Relaxed crystal structures

Bi4Au2O9 (P-421c), relaxed in r2SCAN:
{"group": "P-42_1c", "cell": {"a": 8.704, "c": 6.115}, "sites": [["Bi", "8e", 0.1654, 0.8488, 0.2096], ["Au", "4d", 0, 0.5, 0.9225], ["O", "8e", 0.2883, 0.0875, 0.096], ["O", "8e", 0.2038, 0.3933, 0.9234], ["O", "2a", 0, 0, 0]]}

BiAuO3 (Pbcm), relaxed in r2SCAN:
{"group": "Pbcm", "cell": {"a": 4.057, "b": 13.06, "c": 5.599}, "sites": [["Bi", "4d", 0.7956, 0.0765, 0.25], ["Au", "4d", 0.4118, 0.3293, 0.25], ["O", "4c", 0.6539, 0.25, 0], ["O", "8e", 0.2299, 0.0732, 0.9891]]}

TlBiO2 (C2/c), relaxed in r2SCAN:
{"group": "C2/c", "cell": {"a": 7.593, "b": 10.739, "c": 5.631, "beta": 130.18}, "sites": [["Bi", "4e", 0, 0.0927, 0.25], ["Tl", "4e", 0, 0.6339, 0.25], ["O", "8f", 0.2264, 0.9848, 0.2308]]}

CaBiO3 (R3), relaxed in r2SCAN:
{"group": "R3", "cell": {"a": 5.818, "c": 15.292}, "sites": [["Bi", "3a", 0, 0, 0], ["Bi", "3a", 0, 0, 0.5101], ["Ca", "3a", 0, 0, 0.292], ["Ca", "3a", 0, 0, 0.7859], ["O", "9b", 0.0442, 0.3362, 0.0653], ["O", "9b", 0.624, 0.9388, 0.5733]]}

BiAuO2 (P21/m), relaxed in r2SCAN:
{"group": "P2_1/m", "cell": {"a": 6.435, "b": 3.612, "c": 6.962, "beta": 119.97}, "sites": [["Bi", "2e", 0.1962, 0.25, 0.2657], ["Au", "2e", 0.3409, 0.25, 0.8115], ["O", "2e", 0.0998, 0.25, 0.9171], ["O", "2e", 0.571, 0.25, 0.6925]]}

AgBiO2 (P21/m), relaxed in r2SCAN:
{"group": "P2_1/m", "cell": {"a": 6.607, "b": 3.537, "c": 7.146, "beta": 120.96}, "sites": [["Bi", "2e", 0.2002, 0.25, 0.2573], ["Ag", "2e", 0.3473, 0.25, 0.8221], ["O", "2e", 0.103, 0.25, 0.921], ["O", "2e", 0.57, 0.25, 0.6985]]}
